Relaxed structures from a DFT study of B on Ge's site next to interstitial H in SiGe (F-43m); an ordered alloy

They can include metastable forms, forms that only their symmetry keeps from distorting, and reference structures, such as a clean host or a free molecule. Many lattices were held, and may come from another functional. Learned potentials proposed many of the starting structures, and made any amorphous part.

A supercell with the defect (1 B, 31 Ge, 1 H and 32 Si atoms), relaxed in HSE06:
65
Lattice="-0.0001 0 -11.0936 11.0935 0 0.0001 0 -11.0935 0" pbc="T T T"
Ge 11.077 -11.084 -11.073
Ge 8.338 -8.337 -11.076
Ge 5.556 -5.547 -11.09
Ge 2.778 -2.767 -11.092
Ge 5.616 -11.077 -11.045
Ge 8.333 -2.708 -11.043
Si 1.393 -9.693 -9.721
Si 4.188 -6.952 -9.699
Si 9.719 -6.924 -9.718
Si 6.949 -4.155 -9.712
Si 1.367 -4.13 -9.704
Si 4.163 -1.364 -9.715
Si 7.121 -9.813 -9.601
Si 9.594 -1.199 -9.607
B 8.506 -10.912 -8.501
Ge 2.768 -11.091 -8.322
Ge 5.616 -8.369 -8.336
Ge 11.077 -8.34 -8.33
Ge 2.759 -5.561 -8.327
Ge 8.324 -5.552 -8.32
Ge 5.508 -2.81 -8.344
Ge 11.047 -2.708 -8.345
H 7.671 -0.56 -7.758
Si 9.595 -9.806 -7.121
Si 4.163 -9.698 -6.955
Si 9.72 -4.159 -6.954
Si 1.37 -6.95 -6.938
Si 6.933 -6.938 -6.935
Si 4.135 -4.18 -6.922
Si 1.376 -1.383 -6.937
Si 6.799 -1.532 -6.787
Ge 11.047 -11.068 -5.612
Ge 8.333 -8.371 -5.612
Ge 2.778 -8.322 -5.553
Ge 5.508 -11.07 -5.51
Ge -0.001 -5.551 -5.55
Ge 5.547 -5.557 -5.546
Ge 2.759 -2.774 -5.546
Ge 8.364 -2.811 -5.509
Si 1.367 -9.709 -4.191
Si 6.949 -9.701 -4.165
Si 9.699 -6.957 -4.189
Si 4.159 -6.938 -4.158
Si 1.379 -4.163 -4.157
Si 9.72 -1.366 -4.161
Si 6.923 -4.175 -4.145
Si 4.135 -1.398 -4.14
Ge 2.758 -11.087 -2.758
Ge 0.008 -8.316 -2.787
Ge 5.556 -8.324 -2.773
Ge 8.331 -5.561 -2.759
Ge 2.776 -5.547 -2.773
Ge -0.001 -2.77 -2.769
Ge 5.547 -2.773 -2.763
Ge 8.324 0 -2.768
Si 4.188 -9.714 -1.368
Si 9.719 -9.696 -1.396
Si 1.39 -6.93 -1.39
Si 6.937 -6.948 -1.372
Si 4.159 -4.162 -1.382
Si 9.699 -4.131 -1.363
Si 1.37 -1.382 -1.37
Si 6.933 -1.385 -1.382
Ge 2.792 -8.315 -0.005
Ge 0.008 -5.533 -0.004

A supercell with the defect (1 B, 31 Ge, 1 H and 32 Si atoms), relaxed in PBEsol:
65
Lattice="-0.0001 0 -11.0936 11.0935 0 0.0001 0 -11.0935 0" pbc="T T T"
Ge 11.076 -11.084 -11.071
Ge 8.343 -8.334 -11.079
Ge 5.556 -5.545 -11.089
Ge 2.782 -2.765 -11.091
Ge 5.621 -11.073 -11.044
Ge 8.334 -2.707 -11.04
Si 1.395 -9.692 -9.722
Si 4.189 -6.952 -9.698
Si 9.723 -6.923 -9.717
Si 6.951 -4.155 -9.711
Si 1.37 -4.128 -9.704
Si 4.166 -1.36 -9.715
Si 7.131 -9.813 -9.601
Si 9.589 -1.193 -9.604
B 8.501 -10.915 -8.499
Ge 11.045 -2.705 -8.351
Ge 2.767 -11.091 -8.323
Ge 5.621 -8.37 -8.341
Ge 11.076 -8.342 -8.33
Ge 2.756 -5.563 -8.327
Ge 8.324 -5.553 -8.32
Ge 5.504 -2.812 -8.343
H 7.634 -0.54 -7.781
Si 9.589 -9.809 -7.128
Si 4.166 -9.698 -6.96
Si 9.725 -4.161 -6.957
Si 1.369 -6.953 -6.938
Si 6.934 -6.94 -6.934
Si 4.132 -4.184 -6.92
Si 1.373 -1.383 -6.937
Si 6.785 -1.552 -6.768
Ge 11.045 -11.063 -5.615
Ge 8.335 -8.373 -5.613
Ge 2.782 -8.322 -5.555
Ge 5.504 -11.07 -5.507
Ge 0 -5.552 -5.549
Ge 5.548 -5.556 -5.548
Ge 2.757 -2.773 -5.547
Ge 8.372 -2.812 -5.508
Si 1.37 -9.71 -4.193
Si 6.951 -9.703 -4.165
Si 9.7 -6.96 -4.189
Si 4.161 -6.938 -4.158
Si 1.38 -4.164 -4.156
Si 9.725 -1.363 -4.159
Si 6.923 -4.176 -4.144
Si 4.132 -1.4 -4.136
Ge 2.755 -11.087 -2.756
Ge 0.011 -8.316 -2.789
Ge 5.557 -8.324 -2.775
Ge 8.334 -5.561 -2.759
Ge 2.776 -5.547 -2.773
Ge 0 -2.771 -2.767
Ge 5.547 -2.773 -2.764
Ge 8.324 0 -2.767
Si 4.189 -9.716 -1.368
Si 9.723 -9.696 -1.398
Si 1.391 -6.931 -1.389
Si 6.936 -6.948 -1.372
Si 4.16 -4.162 -1.382
Si 9.699 -4.131 -1.361
Si 1.369 -1.382 -1.366
Si 6.934 -1.386 -1.381
Ge 2.795 -8.314 -0.007
Ge 0.011 -5.531 -0.004

A supercell with the defect (1 B, 31 Ge, 1 H and 32 Si atoms), relaxed in RPBE:
65
Lattice="-0.0001 0 -11.0936 11.0935 0 0.0001 0 -11.0935 0" pbc="T T T"
Ge 11.076 -11.084 -11.072
Ge 8.34 -8.337 -11.077
Ge 5.556 -5.545 -11.089
Ge 2.78 -2.765 -11.092
Ge 5.62 -11.072 -11.044
Ge 8.335 -2.705 -11.04
Si 1.395 -9.692 -9.722
Si 4.189 -6.953 -9.697
Si 9.721 -6.923 -9.718
Si 6.951 -4.155 -9.712
Si 1.369 -4.128 -9.703
Si 4.165 -1.361 -9.716
Si 7.129 -9.818 -9.596
Si 9.588 -1.192 -9.603
B 8.5 -10.917 -8.496
Ge 11.044 -2.704 -8.351
Ge 2.766 -11.091 -8.323
Ge 5.62 -8.37 -8.341
Ge 11.076 -8.341 -8.33
Ge 2.756 -5.563 -8.327
Ge 8.323 -5.553 -8.32
Ge 5.505 -2.81 -8.345
H 7.66 -0.558 -7.763
Si 9.588 -9.811 -7.128
Si 4.165 -9.698 -6.96
Si 9.724 -4.16 -6.958
Si 1.369 -6.953 -6.937
Si 6.933 -6.939 -6.934
Si 4.134 -4.182 -6.921
Si 1.373 -1.383 -6.937
Si 6.791 -1.545 -6.775
Ge 11.044 -11.062 -5.616
Ge 8.335 -8.374 -5.615
Ge 2.78 -8.322 -5.555
Ge 5.505 -11.068 -5.51
Ge -0.001 -5.551 -5.55
Ge 5.547 -5.556 -5.548
Ge 2.757 -2.773 -5.547
Ge 8.371 -2.812 -5.508
Si 1.369 -9.71 -4.192
Si 6.951 -9.702 -4.165
Si 9.699 -6.959 -4.19
Si 4.16 -6.938 -4.158
Si 1.38 -4.163 -4.157
Si 9.724 -1.362 -4.161
Si 6.923 -4.176 -4.144
Si 4.134 -1.399 -4.138
Ge 2.756 -11.086 -2.757
Ge 0.01 -8.315 -2.79
Ge 5.556 -8.324 -2.775
Ge 8.333 -5.562 -2.759
Ge 2.776 -5.546 -2.773
Ge 5.547 -2.772 -2.764
Ge 11.092 -2.77 -2.769
Ge 8.323 0 -2.767
Si 4.189 -9.716 -1.368
Si 9.721 -9.696 -1.397
Si 1.391 -6.931 -1.389
Si 6.936 -6.949 -1.371
Si 4.16 -4.162 -1.382
Si 9.698 -4.13 -1.361
Si 1.369 -1.383 -1.367
Si 6.933 -1.386 -1.381
Ge 2.794 -8.313 -0.007
Ge 0.01 -5.531 -0.005

A supercell with the defect (1 B, 31 Ge, 1 H and 32 Si atoms), relaxed in r2SCAN:
65
Lattice="-0.0001 0 -11.0936 11.0935 0 0.0001 0 -11.0935 0" pbc="T T T"
Ge 11.076 -11.076 -11.074
Ge 8.344 -8.335 -11.078
Ge 5.554 -5.546 -11.084
Ge 2.776 -2.764 -11.087
Ge 5.62 -11.076 -11.047
Ge 8.332 -2.706 -11.044
Si 1.4 -9.687 -9.726
Si 4.187 -6.953 -9.693
Si 9.725 -6.918 -9.724
Si 6.95 -4.151 -9.712
Si 1.368 -4.131 -9.698
Si 4.17 -1.364 -9.717
Si 7.125 -9.813 -9.601
Si 9.596 -1.197 -9.608
B 8.505 -10.914 -8.5
Ge 2.773 -11.086 -8.328
Ge 5.62 -8.367 -8.337
Ge 11.076 -8.34 -8.337
Ge 2.756 -5.564 -8.321
Ge 8.328 -5.548 -8.324
Ge 5.507 -2.811 -8.338
Ge 11.047 -2.705 -8.345
H 7.671 -0.564 -7.757
Si 9.596 -9.806 -7.123
Si 4.17 -9.697 -6.957
Si 9.722 -4.155 -6.954
Si 1.365 -6.955 -6.939
Si 6.938 -6.936 -6.938
Si 4.133 -4.184 -6.915
Si 1.376 -1.376 -6.944
Si 6.797 -1.541 -6.779
Ge 11.047 -11.068 -5.615
Ge 8.333 -8.37 -5.614
Ge 2.776 -8.326 -5.555
Ge 11.088 -5.553 -5.55
Ge 5.507 -11.075 -5.509
Ge 5.546 -5.562 -5.546
Ge 2.751 -2.772 -5.547
Ge 8.359 -2.814 -5.505
Si 1.368 -9.716 -4.19
Si 6.95 -9.701 -4.169
Si 9.693 -6.957 -4.187
Si 4.157 -6.944 -4.158
Si 1.373 -4.164 -4.156
Si 9.722 -1.366 -4.165
Si 6.916 -4.182 -4.138
Si 4.133 -1.405 -4.136
Ge 2.755 -11.092 -2.756
Ge 8.328 -11.089 -2.772
Ge 0.013 -8.311 -2.793
Ge 5.554 -8.329 -2.774
Ge 8.325 -5.566 -2.755
Ge 2.779 -5.542 -2.777
Ge 5.545 -2.774 -2.758
Ge 11.088 -2.77 -2.767
Si 4.187 -9.721 -1.367
Si 9.725 -9.69 -1.402
Si 6.93 -6.954 -1.366
Si 1.396 -6.925 -1.395
Si 4.157 -4.162 -1.376
Si 9.693 -4.133 -1.363
Si 1.365 -1.381 -1.365
Si 6.938 -1.382 -1.384
Ge 2.797 -8.31 -0.01
Ge 0.013 -5.527 -0.009
